Relaxed structures: Fm-3m Co2FeAl(110) on P63/mcm Zr5Al3C(10-10)

2 cells of Co2FeAl(110) on 1 of Zr5Al3C(10-10), with [001] along [0001]; the film is strained by +4.0% and −0.5% in the plane and −1.9% along its normal. The learned potential PET-MAD placed the film on the substrate, for up to three pairs of terminations. DFT then relaxed up to 6 Å on each side of the interface, with the rest of the substrate held and the rest of the film rigid, and the same atoms of each slab alone.

The interface (24 Al, 4 C, 24 Co, 12 Fe and 20 Zr atoms), relaxed in r2SCAN+rVV10:
84
Lattice="5.6168 0 0 0 8.2969 0 0 0 38.4" pbc="T T F"
Al 1.403 2.499 6.967
Al 4.21 5.797 6.972
Zr 2.806 0.001 7.465
Zr 0.007 8.296 7.469
Zr 4.216 3.215 8.289
Zr 1.41 5.079 8.289
Al 4.211 0.798 9.829
Zr 1.406 2.278 9.838
Zr 4.217 6.014 9.839
Al 1.407 7.496 9.832
C 0.001 4.146 9.87
C 2.81 4.147 9.869
Zr 4.214 3.213 11.462
Zr 1.407 5.08 11.463
Zr 0 0 12.231
Zr 2.808 0 12.231
Al 1.404 2.486 12.715
Al 4.213 5.811 12.715
Al 4.213 1.662 14.142
Al 1.404 6.635 14.142
Zr 0 4.148 14.626
Zr 2.808 4.148 14.626
Zr 1.404 0.913 15.43
Zr 4.212 7.393 15.432
Zr 4.212 1.863 16.995
Al 1.405 3.297 16.965
Al 4.212 5.011 16.963
Zr 1.404 6.449 17.008
C 0 0.006 17.071
C 2.807 0.006 17.071
Zr 1.403 0.981 18.67
Zr 4.212 7.339 18.669
Zr 0.01 4.161 19.28
Zr 2.798 4.164 19.281
Al 4.211 1.767 19.762
Al 1.403 6.573 19.804
Fe 1.403 0.002 21.65
Co 0.105 2.084 21.599
Co 2.702 2.085 21.599
Co 2.897 6.176 21.628
Co 5.526 6.176 21.628
Fe 1.403 4.186 21.725
Al 4.212 8.289 21.659
Al 4.212 4.059 21.787
Fe 4.212 2.049 23.634
Al 1.403 6.215 23.612
Co 0.005 8.282 23.618
Co 2.801 8.282 23.618
Al 1.403 2.063 23.67
Co 0.012 4.137 23.692
Co 2.794 4.137 23.692
Fe 4.212 6.207 23.669
Co 2.815 2.05 25.634
Co 5.609 2.05 25.634
Co 0.004 6.206 25.634
Co 2.802 6.206 25.634
Fe 1.403 8.279 25.643
Al 4.212 8.274 25.64
Fe 1.403 4.138 25.666
Al 4.212 4.131 25.666
Al 1.403 2.069 27.639
Fe 4.212 2.069 27.639
Co 2.807 4.144 27.639
Co 5.616 4.144 27.639
Al 1.403 6.218 27.639
Fe 4.212 6.218 27.639
Co 2.807 8.292 27.639
Co 5.616 8.292 27.639
Co 2.807 2.069 29.596
Co 5.616 2.069 29.596
Fe 1.403 4.144 29.596
Al 4.212 4.144 29.596
Co 2.807 6.218 29.596
Co 5.616 6.218 29.596
Fe 1.403 8.292 29.596
Al 4.212 8.292 29.596
Al 1.403 2.069 31.553
Fe 4.212 2.069 31.553
Co 2.807 4.144 31.553
Co 5.616 4.144 31.553
Al 1.403 6.218 31.553
Fe 4.212 6.218 31.553
Co 2.807 8.292 31.553
Co 5.616 8.292 31.553

The strained slab of Fm-3m Co2FeAl(110) alone (12 Al, 24 Co and 12 Fe atoms), relaxed in r2SCAN+rVV10:
48
Lattice="5.6168 0 0 0 8.2969 0 0 0 23.04" pbc="T T F"
Al 4.211 0.001 6.492
Co 2.81 2.075 6.537
Co 5.613 2.075 6.537
Al 4.211 4.149 6.492
Co 2.81 6.223 6.537
Co 5.613 6.223 6.537
Fe 1.403 0 6.624
Fe 1.403 4.149 6.624
Co 0.001 0 8.516
Co 2.805 0 8.516
Al 1.403 2.074 8.531
Fe 4.212 2.074 8.504
Co 0.001 4.149 8.516
Co 2.805 4.149 8.516
Al 1.403 6.223 8.531
Fe 4.212 6.223 8.504
Co 2.814 2.073 10.507
Co 5.609 2.073 10.507
Fe 1.403 4.148 10.514
Al 4.212 4.148 10.514
Co 2.814 6.222 10.507
Co 5.609 6.222 10.507
Fe 1.403 8.296 10.514
Al 4.212 8.296 10.514
Al 1.403 2.072 12.499
Fe 4.212 2.072 12.499
Co 2.808 4.147 12.499
Co 5.616 4.147 12.499
Al 1.403 6.221 12.499
Fe 4.212 6.221 12.499
Co 2.808 8.295 12.499
Co 5.616 8.295 12.499
Co 2.808 2.072 14.456
Co 5.616 2.072 14.456
Fe 1.403 4.147 14.456
Al 4.212 4.147 14.456
Co 2.808 6.221 14.456
Co 5.616 6.221 14.456
Fe 1.403 8.295 14.456
Al 4.212 8.295 14.456
Al 1.403 2.072 16.413
Fe 4.212 2.072 16.413
Co 2.808 4.147 16.413
Co 5.616 4.147 16.413
Al 1.403 6.221 16.413
Fe 4.212 6.221 16.413
Co 2.808 8.295 16.413
Co 5.616 8.295 16.413
